Relaxed structures from a DFT study of these cases:
- an O vacancy with added 2 F near the interface of amorphous HfO2 on amorphous InGaZn4O7
- an O vacancy near the interface of amorphous HfO2 on amorphous InGaZn4O7

They can include metastable forms and reference structures, such as a clean host or a free molecule. Learned potentials proposed many of the starting structures, and made any amorphous part.

A periodic cell (F2Ga11Hf40In11O156Zn44), relaxed in r2SCAN:
264
Lattice="11 0 0 0 11 0 0 0 26.5684" pbc="T T T"
O 4.362 8.586 0.163
O 10.924 7.119 0.589
O 2.889 6.473 0.691
In 1.526 2.534 0.763
O 6.751 8.954 0.94
O 9.698 9.508 0.919
Zn 0.125 10.813 1.047
Zn 7.327 7.097 1.143
O 6.157 5.537 1.331
Zn 5.908 1.767 1.39
O 1.289 4.459 1.433
Zn 2.816 8.358 1.472
O 1.829 9.963 1.46
In 7.967 10.504 1.61
O 5.168 10.959 1.553
O 10.881 1.598 1.987
Zn 4.416 6.032 1.962
Zn 3.309 0.048 2.115
Zn 10.156 7.956 2.197
O 7.812 1.438 2.328
O 2.645 1.868 2.405
Zn 5.518 9.134 2.541
O 5.452 3.198 2.582
O 8.928 4.133 2.639
Ga 9.321 2.366 2.742
Zn 6.953 4.351 2.676
O 8.421 7.26 2.797
O 4.211 7.799 2.876
Zn 1.485 5.167 3.173
O 3.463 5.398 3.582
O 0.136 6.504 3.642
O 7.04 9.949 3.594
Zn 1.002 1.84 3.662
In 3.756 3.203 3.691
O 10.258 9.177 3.922
O 3.986 10.601 3.989
In 9.074 5.707 4.101
Zn 5.789 0.271 4.344
O 1.738 3.511 4.4
O 9.976 1.889 4.487
O 2.188 8.373 4.538
Zn 8.216 8.695 4.462
O 7.132 4.878 4.594
Ga 3.596 7.029 4.597
Zn 10.148 10.956 4.707
Ga 0.414 7.957 4.756
O 5.032 2.074 5.02
O 1.276 0.312 5.066
Ga 2.739 10.042 5.144
Zn 6.392 3.36 5.434
O 8.307 7.201 5.668
O 5.062 7.378 5.668
O 10.08 4.97 5.847
Zn 1.07 4.683 5.861
Zn 6.565 6.159 6.044
Zn 9.582 3.074 6.076
O 8.915 10.409 6.104
O 2.401 6.116 6.156
O 6.023 10.853 6.349
Ga 1.202 1.362 6.616
O 0.126 7.954 6.571
O 7.792 2.428 6.704
Zn 5.395 8.992 6.67
Zn 4.693 1.301 6.75
O 5.425 4.537 6.826
Ga 7.696 0.513 6.926
O 0.477 3.004 6.894
O 3.288 9.486 6.858
Zn 3.756 5.31 7.316
In 9.517 6.583 7.313
O 2.87 1.126 7.377
Zn 10.219 9.59 7.363
Zn 2.025 7.716 7.493
O 0.132 0.322 7.71
O 7.714 5.511 7.948
O 6.4 8.351 8.259
In 6.638 3.663 8.377
Ga 2.674 10.476 8.448
O 5.274 2.045 8.457
O 7.718 0.304 8.741
Zn 0.71 3.911 8.672
O 2.681 4.14 8.693
O 10.761 5.603 8.728
O 3.548 6.931 8.68
O 9.42 8.422 8.746
O 1.478 9.106 8.847
Zn 3.36 2.377 9.176
Zn 4.677 8.385 9.33
Ga 0.267 0.983 9.437
In 6.804 6.489 9.53
O 4.218 10.261 9.552
Zn 5.721 0.628 9.686
O 2.07 0.809 9.825
O 10.742 2.668 9.812
In 7.716 9.397 9.768
O 5.424 4.915 9.97
In 3.364 5.529 10.233
In 10.944 9 10.309
Zn 8.301 1.383 10.417
O 7.42 3.151 10.382
O 10.118 10.96 10.395
Ga 10.321 5.921 10.456
O 6.116 8.049 10.749
O 8.463 6.151 10.854
O 4.187 2.018 10.979
O 6.928 0.041 11.102
O 0.484 7.171 11.11
Zn 5.622 3.357 11.326
O 8.947 8.937 11.489
In 3.334 10.961 11.501
Zn 8.404 4.314 11.654
O 2.394 4.461 11.721
Zn 10.788 2.681 11.776
O 10.422 4.601 11.768
O 3.728 6.978 11.864
O 1.589 9.805 11.927
Zn 2.05 7.934 12.128
O 9.072 1.677 12.315
Zn 2.759 2.598 12.329
Zn 9.41 10.694 12.255
Ga 5.194 7.998 12.405
Zn 8.326 7.423 12.493
O 4.747 9.778 12.532
Zn 6.36 10.878 12.948
O 1.021 1.869 12.973
O 5.21 3.982 13.129
Zn 3.473 5.047 13.185
Zn 0.287 5.596 13.211
O 6.54 7.121 13.34
O 3.694 1.002 13.466
O 8.126 4.202 13.581
Zn 1.081 10.929 13.685
O 1.442 7.083 13.774
O 6.523 1.663 13.86
Ga 8.239 2.362 13.873
O 9.572 6.711 13.868
O 10.24 10.05 13.876
Zn 6.386 5.211 13.999
O 2.912 3.366 14.31
Zn 10.775 8.202 14.328
O 7.226 9.693 14.269
F 3.941 6.14 14.626
Zn 4.084 10.386 14.645
Hf 4.764 2.339 14.71
O 10.841 4.299 14.72
O 4.598 8.473 14.818
O 2.208 9.729 14.865
Hf 1.15 2.777 15.016
O 9.295 1.62 15.2
Hf 9.181 5.329 15.387
Hf 2.689 7.747 15.35
Hf 6.576 8.055 15.418
Hf 8.812 10.446 15.392
O 1.025 0.9 15.575
O 7.154 6.042 15.646
O 4.776 0.738 16.044
O 8.555 8.429 16.05
O 4.961 3.783 16.136
O 0.646 8.101 16.095
O 8.09 3.841 16.243
F 2.163 5.939 16.28
O 7.551 0.482 16.602
O 10.25 10.122 16.698
O 1.883 3.281 16.839
Hf 1.321 10.263 16.831
O 9.777 6.083 17.136
O 5.012 6.328 17.089
O 5.968 9.006 17.098
Hf 8.708 2.146 17.231
O 2.918 8.701 17.167
Hf 3.345 4.707 17.437
Hf 6.502 4.723 17.413
Hf 10.129 8.073 17.446
Hf 5.83 0.051 17.7
O 10.223 3.562 18.047
O 1.891 0.674 18.103
Hf 4.441 7.87 18.223
O 10.073 1.085 18.344
O 7.188 2.835 18.334
Hf 0.869 2.286 18.513
O 0.418 9.312 18.615
O 4.888 4.22 18.661
O 7.632 5.808 18.737
O 3.033 6.294 18.778
O 8.786 8.635 18.942
O 4.651 9.869 18.951
O 7.412 0.215 19.073
O 2.297 3.823 19.233
Hf 9.535 5.133 19.214
O 5.066 1.456 19.256
O 0.241 6.76 19.388
Hf 9.298 10.608 19.581
O 5.595 7.427 19.892
Hf 4.141 3.183 20.213
Hf 7.154 1.958 20.331
Hf 1.754 5.618 20.308
Hf 7.63 7.688 20.32
O 8.611 3.602 20.377
Hf 0.999 8.739 20.418
O 0.573 1.953 20.504
O 2.352 10.261 20.64
Hf 4.315 10.918 20.582
O 10.866 4.625 20.798
O 8.926 1.101 20.877
O 8.893 6.358 20.988
O 10.801 10.286 21.044
O 2.545 7.509 21.071
O 3.291 1.611 21.209
O 5.873 3.374 21.168
O 8.288 9.494 21.303
O 3.458 4.824 21.396
O 6.112 0.499 21.477
Hf 9.97 2.728 21.579
Hf 4.669 7.319 21.749
Hf 1.526 0.709 21.877
O 4.705 9.394 21.898
O 10.905 7.875 22.071
O 6.691 7.936 22.212
O 1.307 5.74 22.477
Hf 10.111 5.884 22.57
O 7.819 2.506 22.724
O 5.735 5.84 22.684
Hf 6.594 9.991 22.711
O 1.533 2.977 22.831
Hf 9.915 9.818 22.905
O 10.759 1.047 22.996
Hf 6.478 4.019 23.034
O 1.389 9.669 23.04
O 10.204 3.885 23.258
Hf 2.756 4.382 23.295
Hf 1.594 7.616 23.393
O 8.232 5.443 23.535
O 3.642 7.378 23.477
O 4.562 3.384 23.632
O 8.266 10.826 23.595
O 2.464 0.808 23.752
O 8.858 8.192 23.79
Hf 7.076 7.057 24.15
O 5.696 0.57 24.271
Hf 0.378 2.417 24.509
O 10.958 6.718 24.522
O 6.088 8.89 24.543
Hf 7.715 1.451 24.657
Hf 4.053 1.763 24.853
O 2.44 5.662 24.867
O 10.68 9.745 24.866
O 7.1 3.512 25.032
Zn 9.051 4.118 24.978
Hf 1.784 10.365 25.02
O 9.469 2.061 25.216
O 5.575 6.082 25.298
O 2.086 8.366 25.267
O 2.328 2.964 25.351
Hf 3.882 7.123 25.516
Hf 9.838 8.09 25.674
O 10.926 4.105 25.751
O 3.62 10.98 25.843
O 0.836 0.914 26.047
O 8.167 7.004 25.951
Hf 5.534 10.14 26.105
Zn 5.827 4.357 26.312
O 7.223 0.401 26.364
O 4.952 2.597 26.426
Hf 1.041 5.664 26.387

A periodic cell (F2Ga11Hf40In11O156Zn44), relaxed in r2SCAN:
264
Lattice="11 0 0 0 11 0 0 0 26.5684" pbc="T T T"
O 4.351 8.59 0.159
O 10.917 7.122 0.586
O 2.882 6.476 0.686
In 1.525 2.532 0.766
O 6.742 8.957 0.938
O 9.69 9.51 0.917
Zn 0.12 10.814 1.047
Zn 7.319 7.101 1.142
O 6.15 5.541 1.331
Zn 5.901 1.77 1.391
O 1.284 4.46 1.431
Zn 2.808 8.36 1.472
O 1.819 9.963 1.471
In 7.96 10.506 1.609
O 5.16 10.962 1.553
O 10.877 1.6 1.986
Zn 4.408 6.035 1.96
Zn 3.303 0.047 2.119
Zn 10.149 7.959 2.196
O 7.807 1.44 2.327
O 2.642 1.869 2.409
Zn 5.512 9.136 2.543
O 5.447 3.201 2.583
O 8.923 4.135 2.638
Ga 9.316 2.367 2.741
Zn 6.948 4.354 2.676
O 8.415 7.262 2.795
O 4.204 7.801 2.874
Zn 1.478 5.167 3.173
O 3.456 5.401 3.58
O 0.13 6.505 3.64
O 7.034 9.951 3.593
Zn 0.996 1.841 3.664
In 3.751 3.206 3.693
O 10.253 9.178 3.92
O 3.982 10.6 3.991
In 9.068 5.708 4.1
Zn 5.784 0.272 4.346
O 1.733 3.513 4.4
O 9.972 1.889 4.486
O 2.183 8.373 4.54
Zn 8.211 8.697 4.462
O 7.127 4.879 4.595
Ga 3.591 7.03 4.597
Zn 10.143 10.957 4.706
Ga 0.408 7.958 4.755
O 5.027 2.075 5.021
O 1.271 0.312 5.067
Ga 2.735 10.042 5.146
Zn 6.388 3.361 5.435
O 8.302 7.201 5.667
O 5.058 7.379 5.667
O 10.075 4.97 5.845
Zn 1.065 4.684 5.862
Zn 6.56 6.159 6.045
Zn 9.578 3.074 6.075
O 8.91 10.408 6.102
O 2.397 6.116 6.157
O 6.019 10.853 6.35
Ga 1.197 1.362 6.617
O 0.12 7.954 6.57
O 7.788 2.427 6.704
Zn 5.389 8.991 6.672
Zn 4.689 1.302 6.751
O 5.42 4.535 6.827
Ga 7.691 0.512 6.926
O 0.473 3.005 6.893
O 3.285 9.485 6.859
Zn 3.751 5.31 7.317
In 9.512 6.583 7.312
O 2.866 1.126 7.376
Zn 10.214 9.59 7.362
Zn 2.021 7.715 7.493
O 0.124 0.323 7.71
O 7.708 5.512 7.947
O 6.395 8.35 8.261
In 6.634 3.663 8.378
Ga 2.672 10.476 8.448
O 5.27 2.044 8.458
O 7.713 0.301 8.74
Zn 0.706 3.91 8.672
O 2.677 4.141 8.696
O 10.757 5.601 8.725
O 3.545 6.932 8.682
O 9.416 8.423 8.746
O 1.474 9.107 8.844
Zn 3.356 2.377 9.176
Zn 4.674 8.384 9.337
Ga 0.263 0.982 9.438
In 6.799 6.489 9.53
O 4.216 10.261 9.552
Zn 5.724 0.623 9.681
O 2.067 0.809 9.824
O 10.737 2.666 9.812
In 7.714 9.395 9.771
O 5.42 4.914 9.971
In 3.361 5.53 10.236
In 10.94 9.001 10.308
Zn 8.302 1.379 10.421
O 7.417 3.146 10.382
O 10.114 10.962 10.4
Ga 10.318 5.921 10.453
O 6.116 8.051 10.754
O 8.46 6.15 10.851
O 4.177 2.022 10.98
O 6.927 0.041 11.103
O 0.483 7.17 11.104
Zn 5.619 3.354 11.326
O 8.949 8.938 11.491
In 3.335 10.964 11.501
Zn 8.4 4.312 11.651
O 2.383 4.467 11.723
Zn 10.781 2.678 11.776
O 10.417 4.598 11.764
O 3.73 6.984 11.86
O 1.59 9.805 11.922
Zn 2.048 7.934 12.121
O 9.07 1.671 12.322
Zn 2.75 2.601 12.326
Zn 9.413 10.69 12.267
Ga 5.194 8.002 12.414
Zn 8.328 7.421 12.488
O 4.753 9.785 12.531
O 1.017 1.865 12.97
Zn 6.371 10.876 12.953
O 5.204 3.979 13.128
Zn 3.465 5.043 13.187
Zn 0.295 5.586 13.203
O 6.547 7.123 13.339
O 3.688 1.004 13.467
O 8.119 4.196 13.577
Zn 1.084 10.923 13.68
O 1.449 7.073 13.765
O 6.52 1.662 13.864
Ga 8.238 2.356 13.879
O 9.574 6.704 13.858
O 10.245 10.042 13.888
Zn 6.378 5.213 13.992
O 2.904 3.366 14.31
Zn 10.776 8.189 14.329
O 7.243 9.696 14.277
F 3.962 6.139 14.615
Zn 4.089 10.384 14.636
Hf 4.759 2.339 14.706
O 10.836 4.289 14.71
O 4.611 8.471 14.802
O 2.215 9.721 14.851
Hf 1.143 2.767 15.014
O 9.296 1.616 15.207
Hf 2.702 7.742 15.334
Hf 9.173 5.32 15.37
Hf 6.591 8.057 15.419
Hf 8.83 10.43 15.416
O 1.025 0.888 15.571
O 7.147 6.039 15.641
O 4.774 0.735 16.042
O 4.949 3.781 16.137
O 0.655 8.09 16.086
O 8.567 8.419 16.059
O 8.077 3.836 16.235
F 2.171 5.93 16.257
O 7.557 0.47 16.615
O 10.264 10.104 16.735
O 1.872 3.275 16.838
Hf 1.334 10.249 16.825
O 9.769 6.066 17.115
O 5.006 6.327 17.087
O 2.935 8.7 17.142
O 5.967 9.004 17.099
Hf 8.702 2.15 17.23
Hf 3.334 4.703 17.432
Hf 6.495 4.727 17.407
Hf 10.166 8.039 17.469
Hf 5.822 0.048 17.696
O 10.213 3.554 18.044
O 1.879 0.668 18.104
Hf 4.437 7.869 18.219
O 7.18 2.836 18.331
O 10.059 1.082 18.353
Hf 0.859 2.281 18.513
O 0.502 9.252 18.604
O 4.88 4.228 18.658
O 7.628 5.816 18.727
O 3.014 6.298 18.767
O 8.812 8.634 18.952
O 4.638 9.874 18.95
O 7.387 0.213 19.086
O 2.284 3.826 19.229
Hf 9.532 5.136 19.203
O 5.057 1.466 19.256
O 0.191 6.71 19.332
Hf 9.265 10.617 19.587
O 5.589 7.427 19.89
Hf 4.131 3.195 20.21
Hf 7.139 1.971 20.331
Hf 1.733 5.624 20.294
Hf 7.626 7.69 20.314
O 8.596 3.605 20.378
Hf 1.014 8.778 20.436
O 0.559 1.966 20.506
Hf 4.314 10.934 20.581
O 2.349 10.286 20.653
O 10.85 4.629 20.805
O 8.905 1.107 20.885
O 8.876 6.357 20.988
O 10.787 10.303 21.033
O 2.533 7.513 21.059
O 3.285 1.627 21.208
O 5.86 3.385 21.17
O 8.274 9.501 21.302
O 3.441 4.832 21.389
O 6.101 0.512 21.485
Hf 9.952 2.735 21.581
Hf 4.661 7.325 21.746
Hf 1.518 0.736 21.883
O 4.699 9.399 21.891
O 10.895 7.874 22.059
O 6.684 7.939 22.208
O 1.296 5.744 22.471
Hf 10.099 5.887 22.565
O 7.807 2.516 22.728
O 5.721 5.846 22.685
Hf 6.586 9.995 22.709
O 1.524 2.973 22.835
Hf 9.907 9.824 22.903
O 10.75 1.053 23.002
Hf 6.466 4.027 23.038
O 1.367 9.671 23.029
O 10.192 3.889 23.261
Hf 2.743 4.387 23.289
Hf 1.579 7.617 23.392
O 8.219 5.448 23.535
O 3.627 7.385 23.471
O 4.549 3.393 23.634
O 8.257 10.832 23.594
O 2.469 0.804 23.746
O 8.849 8.199 23.787
Hf 7.066 7.064 24.149
O 5.684 0.578 24.276
Hf 0.358 2.427 24.517
O 10.947 6.723 24.518
O 6.078 8.897 24.54
Hf 7.703 1.456 24.658
Hf 4.043 1.77 24.856
O 2.427 5.667 24.861
O 10.671 9.75 24.863
O 7.087 3.518 25.036
Zn 9.035 4.128 24.981
Hf 1.774 10.371 25.012
O 9.454 2.067 25.224
O 5.565 6.089 25.297
O 2.075 8.373 25.263
O 2.312 2.967 25.354
Hf 3.871 7.129 25.511
Hf 9.829 8.095 25.673
O 10.909 4.115 25.753
O 3.607 10.987 25.848
O 8.159 7.009 25.949
O 0.826 0.915 26.044
Hf 5.522 10.146 26.105
Zn 5.816 4.363 26.315
O 7.213 0.405 26.364
O 4.939 2.604 26.431
Hf 1.032 5.666 26.388

A periodic cell (F2Ga11Hf40In11O156Zn44), relaxed in r2SCAN:
264
Lattice="11 0 0 0 11 0 0 0 26.5684" pbc="T T T"
O 4.365 8.601 0.174
O 10.923 7.133 0.595
O 2.882 6.496 0.705
In 1.544 2.544 0.751
O 6.761 8.966 0.932
O 9.704 9.525 0.916
Zn 0.136 10.826 1.042
Zn 7.335 7.108 1.144
O 6.163 5.549 1.324
Zn 5.916 1.78 1.383
O 1.306 4.465 1.427
Zn 2.818 8.372 1.493
O 1.832 9.975 1.475
In 7.974 10.517 1.608
O 5.179 10.97 1.553
O 10.896 1.611 1.972
Zn 4.424 6.042 1.96
Zn 3.32 0.057 2.113
Zn 10.163 7.977 2.2
O 7.824 1.452 2.321
O 2.661 1.879 2.394
Zn 5.532 9.139 2.54
O 5.465 3.213 2.571
O 8.946 4.144 2.622
Ga 9.336 2.376 2.729
Zn 6.971 4.362 2.662
O 8.43 7.271 2.791
O 4.227 7.805 2.879
Zn 1.498 5.172 3.17
O 3.475 5.403 3.578
O 0.15 6.507 3.635
O 7.056 9.956 3.585
Zn 1.016 1.846 3.651
In 3.77 3.211 3.683
O 10.278 9.181 3.915
O 3.999 10.602 3.982
In 9.09 5.715 4.089
Zn 5.803 0.277 4.329
O 1.754 3.514 4.393
O 9.994 1.893 4.472
O 2.202 8.373 4.528
Zn 8.233 8.711 4.469
O 7.152 4.883 4.58
Ga 3.611 7.03 4.598
Ga 0.429 7.957 4.75
Zn 10.169 10.961 4.697
O 5.047 2.073 5
O 1.291 0.315 5.054
Ga 2.752 10.042 5.135
Zn 6.407 3.361 5.409
O 8.326 7.205 5.658
O 5.079 7.379 5.665
O 10.099 4.973 5.834
Zn 1.087 4.684 5.856
Zn 6.583 6.159 6.033
Zn 9.599 3.078 6.059
O 8.929 10.402 6.083
O 2.419 6.116 6.15
O 6.041 10.852 6.332
Ga 1.216 1.362 6.607
O 0.141 7.952 6.563
Zn 4.707 1.297 6.728
O 7.81 2.429 6.677
Zn 5.412 8.995 6.66
O 5.439 4.533 6.797
O 3.302 9.483 6.847
Ga 7.714 0.514 6.907
O 0.489 3.003 6.883
Zn 3.777 5.308 7.31
In 9.535 6.581 7.302
O 2.886 1.124 7.364
Zn 10.232 9.589 7.354
Zn 2.038 7.708 7.488
O 0.143 0.321 7.697
O 7.729 5.512 7.919
In 6.661 3.66 8.345
O 6.418 8.352 8.25
O 5.299 2.043 8.424
Ga 2.686 10.467 8.435
O 7.755 0.308 8.717
Zn 0.718 3.905 8.663
O 2.689 4.131 8.676
O 10.764 5.591 8.723
O 3.556 6.923 8.678
O 9.436 8.415 8.734
O 1.49 9.098 8.836
Zn 3.373 2.366 9.149
Zn 4.694 8.373 9.317
Ga 0.28 0.973 9.43
In 6.821 6.479 9.507
O 4.235 10.248 9.534
Zn 5.726 0.637 9.67
In 7.738 9.396 9.748
O 2.083 0.793 9.809
O 10.768 2.66 9.813
O 5.431 4.909 9.907
In 3.371 5.504 10.222
In 10.959 8.985 10.303
Zn 8.323 1.392 10.393
O 7.453 3.162 10.356
O 10.131 10.943 10.377
Ga 10.321 5.908 10.452
O 6.131 8.024 10.738
O 8.464 6.145 10.847
O 4.218 1.993 10.928
O 6.947 0.027 11.06
O 0.5 7.152 11.097
Zn 5.646 3.352 11.257
O 8.952 8.925 11.486
In 3.352 10.933 11.475
Zn 8.387 4.328 11.687
O 2.405 4.436 11.721
Zn 10.829 2.698 11.776
O 10.415 4.605 11.78
O 3.733 6.941 11.862
O 1.598 9.798 11.915
Zn 2.069 7.929 12.106
Zn 9.425 10.69 12.232
O 9.111 1.683 12.288
Zn 2.816 2.589 12.326
Ga 5.214 7.946 12.385
Zn 8.303 7.408 12.487
O 4.756 9.725 12.52
Zn 6.375 10.832 12.888
O 1.06 1.91 12.995
O 5.216 3.976 13.021
Zn 3.524 5.047 13.157
Zn 0.293 5.627 13.201
O 3.718 0.976 13.392
O 6.528 7.084 13.369
O 8.127 4.203 13.622
Zn 1.104 10.978 13.681
O 6.57 1.617 13.763
Ga 8.268 2.36 13.837
O 1.438 7.13 13.765
O 9.582 6.745 13.859
O 10.263 10.099 13.868
Zn 6.333 5.071 14.186
O 7.262 9.702 14.233
Zn 10.778 8.245 14.3
O 3.004 3.358 14.368
Hf 4.853 2.309 14.64
F 3.887 6.137 14.642
Zn 4.102 10.389 14.614
O 10.889 4.347 14.732
O 4.604 8.478 14.854
O 2.222 9.781 14.871
Hf 1.213 2.833 15.037
O 9.288 1.647 15.201
Hf 2.677 7.788 15.338
Hf 9.219 5.378 15.404
Hf 6.613 8.081 15.369
Hf 8.827 10.491 15.376
O 1.043 0.961 15.595
O 7.194 6.106 15.707
O 5.485 3.795 15.803
O 4.8 0.757 16.02
O 8.574 8.48 16.042
O 0.64 8.171 16.081
O 8.208 3.914 16.321
F 2.084 6.014 16.287
O 7.553 0.505 16.598
O 10.254 10.187 16.695
Hf 1.323 10.309 16.832
O 1.866 3.361 16.888
O 4.909 6.259 17.128
O 5.982 8.995 17.094
Hf 8.724 2.176 17.233
O 9.818 6.133 17.158
O 2.916 8.719 17.178
Hf 6.505 4.714 17.389
Hf 10.121 8.127 17.432
Hf 3.199 4.876 17.577
Hf 5.844 0.081 17.695
O 1.897 0.708 18.119
O 10.232 3.593 18.105
Hf 4.48 7.93 18.186
O 7.185 2.843 18.329
O 10.076 1.115 18.356
Hf 0.859 2.316 18.535
O 4.797 4.071 18.476
O 0.406 9.347 18.617
O 7.626 5.841 18.753
O 2.979 6.373 18.873
O 8.781 8.656 18.941
O 4.66 9.895 18.942
O 7.412 0.226 19.072
Hf 9.518 5.169 19.231
O 5.076 1.459 19.256
O 2.242 3.892 19.296
O 0.244 6.794 19.45
Hf 9.298 10.625 19.584
O 5.568 7.441 19.886
Hf 4.128 3.192 20.188
Hf 7.145 1.97 20.327
Hf 7.615 7.699 20.31
O 8.589 3.624 20.387
Hf 1.698 5.634 20.417
Hf 0.985 8.748 20.422
O 0.553 1.98 20.52
O 2.346 10.274 20.641
Hf 4.306 10.934 20.578
O 10.827 4.661 20.847
O 8.917 1.117 20.878
O 8.873 6.386 21.01
O 10.793 10.297 21.049
O 5.857 3.414 21.128
O 3.274 1.642 21.169
O 2.503 7.529 21.167
O 8.275 9.509 21.301
O 3.456 4.835 21.417
O 6.098 0.522 21.482
Hf 9.943 2.751 21.592
Hf 4.655 7.33 21.754
Hf 1.514 0.727 21.877
O 4.701 9.408 21.886
O 10.896 7.883 22.086
O 6.678 7.947 22.208
O 1.291 5.73 22.531
Hf 10.079 5.914 22.608
O 7.803 2.516 22.71
O 5.727 5.852 22.686
Hf 6.591 10.003 22.703
O 1.522 2.977 22.831
Hf 9.915 9.82 22.912
O 10.756 1.056 23.008
Hf 6.471 4.031 23.022
O 1.368 9.684 23.04
O 10.184 3.895 23.28
Hf 2.757 4.369 23.325
Hf 1.603 7.631 23.391
O 8.213 5.449 23.544
O 3.656 7.403 23.497
O 4.569 3.38 23.622
O 8.263 10.831 23.597
O 2.504 0.797 23.723
O 8.861 8.182 23.784
Hf 7.062 7.071 24.152
O 5.697 0.578 24.27
Hf 0.358 2.439 24.512
O 10.96 6.732 24.539
O 6.095 8.907 24.542
Hf 7.709 1.457 24.656
Hf 4.061 1.761 24.849
O 2.45 5.67 24.884
O 10.674 9.755 24.87
O 7.09 3.52 25.023
Zn 9.036 4.128 25.002
Hf 1.785 10.38 25.006
O 9.457 2.071 25.228
O 2.33 2.977 25.322
O 5.57 6.094 25.301
O 2.09 8.387 25.266
Hf 3.879 7.138 25.531
Hf 9.835 8.1 25.682
O 10.921 4.119 25.763
O 3.618 10.991 25.849
O 8.165 7.01 25.948
O 0.844 0.931 26.033
Hf 5.536 10.149 26.109
Zn 5.823 4.367 26.311
O 7.222 0.417 26.363
O 4.946 2.609 26.424
Hf 1.04 5.68 26.394
